Relaxed structures: amorphous Fe74Nb14Co12

A learned potential made each cell by melting and quenching, and DFT then relaxed it at 0 K.

A cell of the glass, with its volume free (12 Co, 74 Fe and 14 Nb atoms), relaxed in r2SCAN:
100
Lattice="10.8433 0 0 0 10.8433 0 0 0 10.8433" pbc="T T T"
Fe 4.264 9.213 0.135
Fe 3.563 1.047 0.16
Nb 6.105 2.455 0.294
Fe 2.368 7.839 0.269
Fe 6.043 10.641 0.604
Co 4.576 6.706 0.724
Fe 8.256 0.917 0.838
Fe 0.462 6.487 0.782
Fe 10.497 2.368 1.106
Fe 2.16 10.072 1.169
Fe 6.299 8.252 1.321
Nb 3.695 3.666 1.508
Fe 9.605 5.023 1.517
Co 1.16 4.226 1.676
Fe 9.302 7.819 1.657
Fe 10.587 10.697 1.715
Fe 7.479 6.137 1.845
Fe 8.122 3.214 1.957
Fe 1.887 1.51 2.054
Fe 2.672 6.283 2.092
Fe 7.946 9.861 2.155
Fe 0.905 8.258 2.391
Fe 3.596 8.552 2.474
Fe 6.361 1.147 2.613
Fe 5.913 3.929 2.611
Fe 3.929 0.281 2.665
Fe 8.901 1.263 3.074
Nb 5.24 6.315 3.113
Fe 0.628 5.962 3.252
Fe 5.747 9.554 3.35
Fe 10.175 3.793 3.625
Fe 9.834 9.407 3.645
Co 7.49 7.993 3.694
Fe 0.284 1.315 3.838
Fe 1.72 3.317 3.776
Fe 1.55 10.092 3.761
Fe 4.22 2.592 3.881
Fe 7.775 4.654 3.957
Co 3.171 5.067 3.987
Fe 9.399 6.579 4.127
Fe 2.464 7.497 4.483
Fe 6.702 2.431 4.553
Fe 3.732 9.682 4.79
Nb 7.763 10.731 4.809
Co 5.21 0.619 4.876
Fe 4.962 7.639 4.987
Fe 2.594 1.135 5.137
Co 9.03 2.351 5.113
Co 5.258 4.455 5.101
Fe 0.296 8.13 5.206
Fe 0.921 5.401 5.57
Nb 7.134 6.402 5.761
Fe 8.778 8.57 5.766
Fe 10.419 10.73 5.75
Fe 2.934 3.606 5.891
Fe 9.345 4.535 5.914
Fe 6.223 9.21 6.133
Nb 0.515 2.747 6.207
Fe 3.524 6.051 6.243
Co 1.8 9.817 6.387
Fe 7.137 3.712 6.465
Fe 4.762 2.379 6.66
Fe 9.681 6.642 6.896
Fe 3.673 8.466 6.911
Co 1.598 7.212 7.037
Fe 4.178 10.756 6.969
Fe 6.489 0.865 7.059
Nb 8.869 1.791 7.526
Fe 5.024 4.681 7.494
Fe 5.56 7.08 7.526
Fe 8.313 10.174 7.624
Co 0.136 5.074 7.852
Nb 10.481 8.784 7.886
Fe 7.822 7.917 8.01
Co 0.307 0.309 8.056
Nb 2.487 1.475 8.145
Nb 2.349 4.457 8.243
Fe 7.214 5.538 8.266
Fe 9.011 4.17 8.402
Fe 6.594 3.07 8.713
Nb 5.767 9.467 8.76
Fe 0.122 2.576 8.982
Fe 2.51 9.638 9.026
Fe 4.952 0.973 9.056
Nb 3.737 7.095 9.058
Fe 1.044 6.81 9.253
Fe 7.318 0.712 9.44
Fe 4.098 3.1 9.529
Fe 9.668 0.436 9.845
Nb 9.248 6.565 9.853
Fe 5.274 5.074 10.004
Fe 6.583 7.15 10.093
Fe 8.751 2.752 10.24
Co 0.136 4.532 10.251
Fe 1.128 0.672 10.43
Fe 8.175 9.288 10.4
Fe 1.894 2.905 10.602
Nb 0.093 8.989 10.607
Fe 7.562 4.725 10.708
Fe 2.577 5.315 10.673

A cell of the glass, with its volume free (12 Co, 74 Fe and 14 Nb atoms), relaxed in r2SCAN:
100
Lattice="10.841 0 0 0 10.841 0 0 0 10.841" pbc="T T T"
Nb 4.227 3.483 0.211
Fe 0.108 2.976 0.301
Fe 9.743 7.096 0.408
Fe 6.981 10.351 0.363
Fe 5.457 6.274 0.474
Fe 9.137 0.732 0.579
Fe 3.721 0.942 0.586
Fe 2.964 5.944 0.65
Fe 6.67 1.819 0.693
Nb 1.029 0.633 1.049
Fe 0.733 5.319 1.192
Fe 9.306 4.741 1.4
Co 3.015 9.667 1.509
Nb 6.736 4.163 1.634
Nb 1.146 8.117 1.68
Fe 2.106 3.314 1.769
Co 7.809 6.655 1.841
Fe 8.944 8.985 1.813
Co 5.458 0.27 2.09
Fe 9.013 2.494 2.179
Fe 3.952 7.458 2.283
Fe 6.336 8.561 2.253
Co 4.075 4.876 2.411
Fe 4.79 2.561 2.467
Fe 7.851 0.241 2.64
Fe 10.054 6.583 2.745
Fe 3.018 1.101 2.841
Fe 10.207 10.729 2.862
Fe 5.955 6.157 3.129
Fe 0.75 1.769 3.427
Fe 1.614 6.008 3.428
Fe 0.039 4.079 3.521
Fe 4.121 9.862 3.501
Co 6.93 2.148 3.595
Fe 1.563 10.229 3.595
Nb 8.23 4.709 3.996
Fe 0.094 8.401 4.142
Fe 8.02 7.49 4.208
Fe 2.71 8.164 4.255
Fe 6.472 10.033 4.29
Nb 2.922 3.316 4.363
Fe 5.537 3.998 4.41
Fe 4.923 1.141 4.521
Fe 9.362 2.022 4.504
Fe 3.822 5.947 4.493
Fe 5.252 7.949 4.498
Fe 8.876 9.753 4.657
Fe 10.263 6.136 5.011
Fe 2.614 0.951 5.376
Co 10.717 0.113 5.476
Fe 7.598 0.858 5.599
Fe 6.143 5.995 5.612
Fe 0.677 2.447 5.729
Co 4.372 9.755 5.817
Fe 1.377 4.69 5.863
Fe 1.498 6.976 5.862
Fe 7.548 3.19 6.099
Fe 9.787 4.035 6.082
Fe 5.111 2.52 6.336
Nb 1.862 9.53 6.337
Fe 9.971 8.212 6.361
Nb 6.979 8.536 6.479
Fe 3.98 4.704 6.595
Fe 8.304 6.086 6.555
Nb 3.944 7.256 6.813
Fe 5.87 0.26 7.13
Co 9.525 1.83 7.086
Fe 2.616 2.931 7.343
Fe 8.668 10.348 7.301
Fe 6.164 4.452 7.486
Fe 10.622 5.883 7.497
Co 3.541 0.648 7.61
Fe 1.175 1.003 7.613
Co 2.014 5.56 8.07
Fe 1.232 7.893 8.116
Fe 10.746 9.886 8.135
Fe 4.418 9.253 8.203
Fe 0.285 3.379 8.304
Fe 8.541 4.359 8.293
Fe 4.724 2.624 8.649
Nb 6.21 6.75 8.619
Nb 9.155 7.625 8.747
Nb 7.504 1.536 8.771
Fe 6.727 9.474 8.853
Fe 4.12 5.082 9.049
Fe 10.47 1.108 9.447
Fe 3.376 7.327 9.508
Nb 2.245 10.011 9.547
Fe 5.108 0.469 9.574
Fe 2.166 1.987 9.766
Fe 6.383 3.991 9.794
Fe 8.822 9.944 9.784
Co 10.222 5.048 9.882
Co 1.872 4.33 9.985
Fe 0.992 6.813 10.086
Fe 7.89 5.649 10.399
Fe 8.606 3.135 10.498
Fe 10.824 9.296 10.617
Fe 7.355 8.01 10.781
Nb 4.863 8.896 10.777

A cell of the glass, with its volume free (12 Co, 74 Fe and 14 Nb atoms), relaxed in r2SCAN:
100
Lattice="10.8435 0 0 0 10.8435 0 0 0 10.8435" pbc="T T T"
Fe 5.955 1.283 0.154
Fe 2.946 7.486 0.275
Fe 4.809 3.546 0.456
Fe 3.893 9.987 0.546
Co 10.703 8.064 0.721
Fe 7.052 5.469 0.788
Fe 0.557 4.165 0.939
Nb 8.565 1.137 1.042
Fe 2.802 5.199 1.118
Co 6.166 9.966 1.276
Co 2.464 2.853 1.405
Fe 9.064 3.633 1.408
Co 4.914 6.091 1.354
Fe 10.622 10.514 1.798
Fe 2.047 0.606 1.877
Fe 6.763 3.13 1.856
Fe 8.432 9.353 1.871
Co 6.817 7.576 2.007
Fe 4.513 8.275 2.122
Fe 8.996 6.673 2.152
Nb 4.472 1.803 2.335
Fe 0.639 6.334 2.28
Nb 1.914 8.849 2.296
Co 0.172 2.035 2.528
Fe 6.759 0.846 2.906
Fe 4.634 4.518 3.053
Fe 2.968 6.512 3.065
Fe 10.28 8.458 3.231
Fe 3.789 10.42 3.204
Fe 7.472 5.129 3.336
Fe 10.078 4.496 3.355
Nb 1.894 3.992 3.467
Fe 5.465 6.714 3.784
Nb 8.698 2.426 4.013
Nb 6.092 9.505 3.98
Fe 8.769 10.448 3.977
Fe 6.27 3.011 4.238
Fe 7.948 7.86 4.162
Fe 2.496 1.603 4.34
Nb 0.568 10.647 4.305
Fe 3.729 8.352 4.48
Fe 9.808 6.463 4.649
Co 4.922 0.991 4.847
Fe 1.305 8.015 4.816
Fe 1.082 5.644 4.874
Fe 0.159 2.394 5.023
Fe 4.016 3.376 5.083
Co 7.186 0.83 5.44
Co 8.107 4.471 5.559
Fe 5.872 5.158 5.573
Fe 2.93 10.285 5.57
Nb 3.408 5.939 5.651
Fe 9.811 8.714 5.66
Fe 5.664 7.857 5.912
Fe 10.321 4.323 6.14
Fe 7.581 9.496 6.178
Fe 9.548 0.449 6.4
Fe 1.325 0.975 6.524
Fe 5.943 2.54 6.592
Fe 1.889 3.745 6.572
Fe 3.663 1.638 6.711
Nb 7.966 6.818 6.737
Co 0.847 9.447 6.826
Fe 5.095 10.224 6.779
Fe 2.96 8.227 6.883
Fe 8.347 2.628 7.098
Nb 0.48 6.655 7.086
Fe 4.199 4.162 7.571
Fe 10.655 2.426 7.752
Fe 6.589 4.548 7.774
Fe 5.178 6.618 7.798
Fe 6.991 0.473 7.909
Fe 9.087 9.447 8.097
Fe 9.02 4.824 8.156
Fe 2.916 10.551 8.339
Fe 2.748 6.225 8.388
Fe 6.612 8.642 8.356
Fe 2.148 2.057 8.463
Fe 0.396 0.045 8.569
Fe 4.889 2.014 8.782
Fe 0.493 4.501 8.788
Fe 9.718 7.341 8.99
Fe 1.231 8.371 8.986
Fe 3.923 8.433 9.045
Fe 9.025 0.999 9.058
Fe 7.288 6.284 9.28
Co 5.185 10.466 9.436
Co 9.601 3.154 9.837
Nb 2.68 3.923 9.845
Fe 4.952 5.42 9.819
Nb 7.2 3.406 9.931
Fe 7.475 10.2 10.103
Fe 1.061 6.273 10.347
Fe 9.923 9.9 10.395
Fe 3.339 1.318 10.552
Fe 5.662 7.926 10.635
Nb 0.512 1.674 10.668
Nb 9.463 5.583 10.7
Fe 1.577 9.96 10.706
Fe 8.157 7.963 10.786

A cell of the glass, with its volume free (12 Co, 74 Fe and 14 Nb atoms), relaxed in r2SCAN:
100
Lattice="10.8472 0 0 0 10.8472 0 0 0 10.8472" pbc="T T T"
Fe 3.227 3.701 0.161
Fe 7.618 4.669 0.348
Fe 1.094 5.461 0.261
Fe 0.641 9.846 0.304
Fe 7.3 0.759 0.463
Nb 10.046 1.128 0.629
Fe 2.284 1.174 0.607
Fe 4.927 1.234 0.747
Fe 9.825 3.893 0.936
Co 3.96 6.081 1.038
Fe 9.24 6.29 1.03
Nb 8.616 9.141 0.954
Fe 1.133 3.084 1.514
Fe 0.24 7.715 1.54
Fe 7.837 2.638 1.756
Nb 5.489 4.065 1.792
Nb 6.666 7.017 1.816
Fe 4.34 8.399 1.763
Fe 2.138 9.402 2.148
Fe 6.311 10.071 2.128
Fe 2.344 6.916 2.308
Fe 2.798 4.599 2.44
Fe 0.269 5.268 2.598
Fe 1.221 0.825 2.741
Nb 3.423 2.193 2.745
Co 8.394 0.487 2.774
Co 6.047 1.607 2.849
Fe 10.524 9.722 2.75
Fe 8.285 4.71 2.903
Fe 10.005 2.66 3.035
Fe 4.094 10.586 3.248
Nb 9.322 7.058 3.489
Fe 4.557 6.077 3.707
Fe 8.111 9.214 3.845
Co 1.261 3.227 3.913
Fe 0.916 7.83 3.914
Fe 5.637 8.527 3.862
Fe 6.182 4.065 4.131
Fe 3.288 8.167 4.183
Fe 10.301 0.605 4.356
Fe 7.944 2.221 4.47
Fe 1.855 5.733 4.453
Co 6.493 10.802 4.497
Fe 10.22 4.487 4.632
Co 6.841 6.621 4.572
Fe 1.82 10.17 4.585
Fe 3.515 3.939 4.741
Fe 10.422 9.171 5.164
Fe 2.17 1.595 5.322
Nb 5.049 1.861 5.338
Fe 4.369 9.821 5.647
Nb 8.184 4.781 5.8
Fe 10.171 2.353 5.928
Fe 8.731 7.713 5.887
Fe 0.005 6.402 6.035
Co 4.853 7.438 6.009
Fe 6.737 8.926 5.994
Fe 1.272 4.04 6.168
Fe 1.835 8.343 6.321
Fe 5.542 4.578 6.427
Nb 8.768 10.747 6.412
Nb 3.085 5.801 6.722
Fe 0.586 10.815 6.813
Fe 6.169 0.193 6.977
Fe 3.402 3.009 6.957
Fe 7.904 2.469 7.147
Fe 6.957 6.776 7.087
Fe 10.409 8.513 7.429
Nb 3.268 0.153 7.511
Fe 1.267 2.161 7.637
Fe 10.082 3.989 7.719
Fe 5.617 2.325 7.869
Co 9.196 6.419 7.857
Fe 8.076 8.924 8.226
Fe 9.94 1.514 8.343
Co 5.149 6.386 8.292
Fe 1.08 6.574 8.342
Fe 3.374 8.047 8.266
Fe 5.608 8.901 8.267
Fe 7.268 4.57 8.525
Fe 4.423 4.171 8.688
Fe 1.842 4.252 8.666
Fe 1.436 9.216 8.743
Fe 7.75 0.514 8.966
Co 9.95 10.177 9.141
Fe 5.399 0.469 9.327
Fe 3.317 2.005 9.343
Fe 1.166 0.598 9.407
Fe 3.165 5.969 9.638
Fe 9.715 5.132 9.734
Fe 8.556 2.818 9.829
Nb 7.428 7.026 9.85
Nb 10.322 7.722 9.949
Fe 0.511 2.89 10.01
Co 6.014 2.822 10.177
Co 4.787 7.662 10.327
Fe 5.524 5.286 10.39
Nb 3.493 10.006 10.384
Fe 6.237 9.454 10.651
Fe 2.175 7.827 10.784
